Relaxed structures: P42/mnm MgF2(110) on R3c Ag3AsS3(11-20)

3 cells of MgF2(110) on 1 of Ag3AsS3(11-20), with [1-11] along [1-10-1]; the film is strained by −2.7% and −4.6% in the plane and +1.2% along its normal. The learned potential PET-MAD placed the film on the substrate, for up to three pairs of terminations. DFT then relaxed up to 6 Å on each side of the interface, with the rest of the substrate held and the rest of the film rigid, and the same atoms of each slab alone.

The interface (30 Ag, 10 As, 72 F, 36 Mg and 30 S atoms), relaxed in r2SCAN+rVV10:
178
Lattice="6.8511 0 0 -3.0532 7.9772 0 0 0 60.48" pbc="T T F"
S 1.017 4.064 7.159
S 5.815 0.233 7.638
Ag -1.056 2.794 7.733
Ag -0.698 5.55 7.926
Ag 0.678 7.84 8.878
As 2.194 4.741 8.978
S 3.59 2.913 9.078
As 0.295 0.805 9.343
S -1.448 6.929 9.701
Ag -1.381 3.795 10.469
S 1.023 4.209 10.913
S 5.685 0.377 11.059
Ag 3.119 1.812 11.239
Ag 0.36 6.391 11.839
Ag 3.535 6.383 12.242
Ag -0.125 1.601 12.854
S 4.467 4.244 12.91
S 2.37 0.349 13.036
Ag 2.184 3.764 13.63
S 2.108 6.998 14.568
As 3.847 0.886 14.694
As -1.105 4.875 14.694
S 0.209 3.009 14.821
Ag -2.768 7.753 15.759
S 4.269 4.338 16.353
S 2.568 0.255 16.479
Ag 1.774 5.59 16.534
Ag 1.636 2.394 17.147
Ag 5.061 2.394 17.599
Ag -1.651 5.59 18.211
S 5.993 0.255 18.267
S 0.843 4.338 18.393
Ag 0.657 7.753 18.987
S 3.634 3.009 19.925
As 0.422 0.886 20.052
As 2.321 4.875 20.052
S -1.318 6.998 20.178
Ag -1.242 3.764 21.116
S 5.795 0.349 21.71
S 1.041 4.244 21.836
Ag 3.301 1.601 21.892
Ag 0.109 6.383 22.504
Ag 3.535 6.383 22.956
Ag -0.125 1.601 23.569
S 4.467 4.244 23.624
S 2.37 0.349 23.75
Ag 2.184 3.764 24.344
S 2.108 6.998 25.282
As 3.847 0.886 25.409
As -1.105 4.875 25.409
S 0.209 3.009 25.535
Ag -2.768 7.753 26.473
S 4.269 4.338 27.067
S 2.568 0.255 27.193
Ag 1.774 5.59 27.249
Ag 1.52 2.364 27.904
Ag 5.301 2.405 28.251
Ag -1.701 5.71 28.847
S 0.78 4.389 29.107
S 6.023 0.269 29.173
Ag 0.577 7.845 29.635
S 3.605 3.071 30.367
As 2.245 4.836 30.819
S -1.344 6.934 30.921
As 0.377 0.807 31.066
Ag -1.28 3.994 31.534
Ag 4.19 1.571 32.105
Ag 0.719 6.79 32.411
S 0.932 4.214 32.562
S 5.969 0.062 32.803
F 4.66 4.749 34.111
F 3.334 2.088 34.21
F -0.87 7.424 34.176
F 5.822 2.583 35.219
Mg -1.5 6.041 35.347
Mg 6.253 0.72 35.44
Mg 4.109 3.405 35.367
F 0.224 5.25 35.389
F 1.466 7.869 35.393
Mg 2.816 0.729 35.465
F 1.116 1.546 35.508
Mg 0.681 3.397 35.514
F 2.404 4.209 35.559
Mg 1.939 6.04 35.633
F 3.655 6.838 35.578
F 3.535 2.051 36.777
F 4.797 4.68 36.752
F -0.83 7.343 36.781
F 6.191 0.765 37.444
F 0.61 3.416 37.469
F 1.873 6.071 37.53
F 1.702 1.267 38.732
F 2.967 3.925 38.737
Mg 4.712 4.725 38.743
F 4.231 6.584 38.74
F 3.912 0.215 38.808
Mg 0.011 2.066 38.781
Mg 3.45 2.069 38.76
F 5.182 2.874 38.82
Mg 1.274 4.72 38.82
F -0.409 5.527 38.817
Mg -0.874 7.38 38.76
Mg 2.55 7.4 38.802
F 6.242 0.734 40.099
F 0.657 3.394 40.099
F 1.923 6.053 40.099
F 3.452 2.063 40.766
F 4.718 4.722 40.766
F -0.867 7.381 40.766
Mg 2.818 0.734 42.073
Mg 6.244 0.735 42.073
F 1.13 1.536 42.071
F 5.772 2.592 42.076
Mg 0.658 3.394 42.073
Mg 4.084 3.393 42.073
F 2.396 4.195 42.071
F 0.187 5.251 42.076
Mg -1.501 6.052 42.073
Mg 1.924 6.053 42.073
F 3.662 6.854 42.071
F 1.452 7.911 42.076
F 3.449 2.064 43.381
F 4.715 4.723 43.381
F -0.87 7.382 43.381
F 6.244 0.734 44.048
F 0.659 3.393 44.048
F 1.925 6.052 44.048
F 3.923 0.206 45.353
F 1.713 1.263 45.358
Mg 0.025 2.063 45.355
Mg 3.451 2.064 45.355
F 5.189 2.865 45.353
F 2.979 3.922 45.358
Mg 1.291 4.723 45.355
Mg 4.717 4.723 45.355
F -0.396 5.524 45.353
F 4.245 6.581 45.358
Mg -0.868 7.382 45.355
Mg 2.557 7.382 45.355
F 6.242 0.734 46.663
F 0.657 3.394 46.663
F 1.923 6.053 46.663
F 3.452 2.063 47.331
F 4.718 4.722 47.331
F -0.867 7.381 47.331
Mg 2.817 0.734 48.594
Mg 4.083 3.393 48.594
Mg -1.502 6.053 48.594
Mg 6.244 0.735 48.711
F 1.133 1.537 48.655
F 5.768 2.592 48.669
Mg 0.659 3.394 48.711
F 2.399 4.196 48.655
F 0.183 5.251 48.669
Mg 1.925 6.053 48.711
F 3.665 6.855 48.655
F 1.449 7.91 48.669
F 3.442 2.067 49.913
F 4.708 4.726 49.913
F -0.877 7.385 49.913
F 6.257 0.729 50.7
F 0.672 3.388 50.7
F 1.938 6.047 50.7
Mg 3.45 2.064 51.81
Mg 4.716 4.723 51.81
Mg -0.869 7.382 51.81
F 3.889 0.224 52.045
F 5.154 2.883 52.045
F -0.431 5.543 52.045
F 1.751 1.242 52.086
Mg 0.028 2.066 52.142
F 3.017 3.901 52.086
Mg 1.294 4.725 52.142
F 4.283 6.56 52.086
Mg 2.559 7.384 52.142
F 6.228 0.744 53.321
F 0.643 3.404 53.321
F 1.909 6.062 53.321

The strained slab of P42/mnm MgF2(110) alone (72 F and 36 Mg atoms), relaxed in r2SCAN+rVV10:
108
Lattice="6.8511 0 0 -3.0532 7.9772 0 0 0 33.6" pbc="T T F"
F 3.227 2.168 7.212
F 4.492 4.828 7.213
F -1.093 7.487 7.213
F 5.867 2.542 8.143
F 0.283 5.201 8.143
F 1.549 7.86 8.143
Mg 2.842 0.721 8.354
Mg 4.108 3.38 8.354
Mg -1.477 6.039 8.354
Mg 6.261 0.724 8.666
Mg 0.675 3.383 8.666
Mg 1.942 6.042 8.666
F 1.135 1.533 8.771
F 2.401 4.192 8.771
F 3.667 6.852 8.771
F 3.662 1.961 9.778
F 4.929 4.62 9.779
F -0.658 7.279 9.778
F 6.122 0.789 10.573
F 0.536 3.449 10.573
F 1.803 6.107 10.573
F 1.701 1.263 11.721
F 2.967 3.922 11.721
F 4.233 6.581 11.721
Mg 3.459 2.057 11.771
Mg 4.726 4.716 11.772
Mg -0.86 7.375 11.771
F 3.91 0.211 11.926
Mg 0.01 2.068 11.883
F 5.176 2.87 11.926
Mg 1.276 4.727 11.883
F -0.409 5.529 11.926
Mg 2.542 7.386 11.883
F 6.254 0.726 13.157
F 0.669 3.385 13.157
F 1.935 6.044 13.157
F 3.464 2.054 13.824
F 4.73 4.714 13.824
F -0.856 7.373 13.824
Mg 2.83 0.725 15.131
Mg 6.255 0.726 15.131
F 1.142 1.527 15.129
F 5.783 2.584 15.134
Mg 0.67 3.385 15.131
Mg 4.096 3.385 15.131
F 2.408 4.186 15.129
F 0.198 5.243 15.134
Mg -1.489 6.044 15.131
Mg 1.936 6.044 15.131
F 3.674 6.845 15.129
F 1.464 7.902 15.134
F 3.461 2.056 16.439
F 4.727 4.715 16.439
F -0.858 7.374 16.439
F 6.256 0.725 17.106
F 0.671 3.384 17.106
F 1.937 6.043 17.106
F 3.935 0.198 18.411
F 1.725 1.254 18.416
Mg 0.037 2.055 18.414
Mg 3.463 2.056 18.414
F 5.201 2.857 18.411
F 2.991 3.913 18.416
Mg 1.303 4.714 18.414
Mg 4.729 4.715 18.414
F -0.384 5.516 18.411
F 4.257 6.572 18.416
Mg -0.856 7.374 18.414
Mg 2.569 7.373 18.414
F 6.254 0.726 19.721
F 0.669 3.385 19.721
F 1.935 6.044 19.721
F 3.464 2.054 20.389
F 4.73 4.714 20.389
F -0.856 7.373 20.389
Mg 2.829 0.726 21.652
F 1.144 1.529 21.713
F 5.78 2.583 21.727
Mg 4.095 3.385 21.652
F 2.41 4.188 21.713
F 0.195 5.242 21.727
Mg -1.49 6.044 21.652
F 3.676 6.847 21.713
F 1.461 7.901 21.727
Mg 6.255 0.726 21.769
Mg 0.67 3.385 21.769
Mg 1.936 6.044 21.769
F 3.454 2.059 22.971
F 4.72 4.718 22.971
F -0.865 7.377 22.971
F 6.269 0.721 23.758
F 0.684 3.38 23.758
F 1.95 6.039 23.758
Mg 3.462 2.056 24.868
Mg 4.728 4.715 24.868
Mg -0.857 7.374 24.868
F 3.9 0.216 25.103
F 1.763 1.233 25.144
F 5.166 2.875 25.103
F 3.029 3.892 25.144
F -0.419 5.534 25.103
F 4.295 6.552 25.144
Mg 0.039 2.057 25.2
Mg 1.305 4.716 25.2
Mg 2.571 7.375 25.2
F 6.24 0.736 26.379
F 0.655 3.395 26.379
F 1.921 6.054 26.379
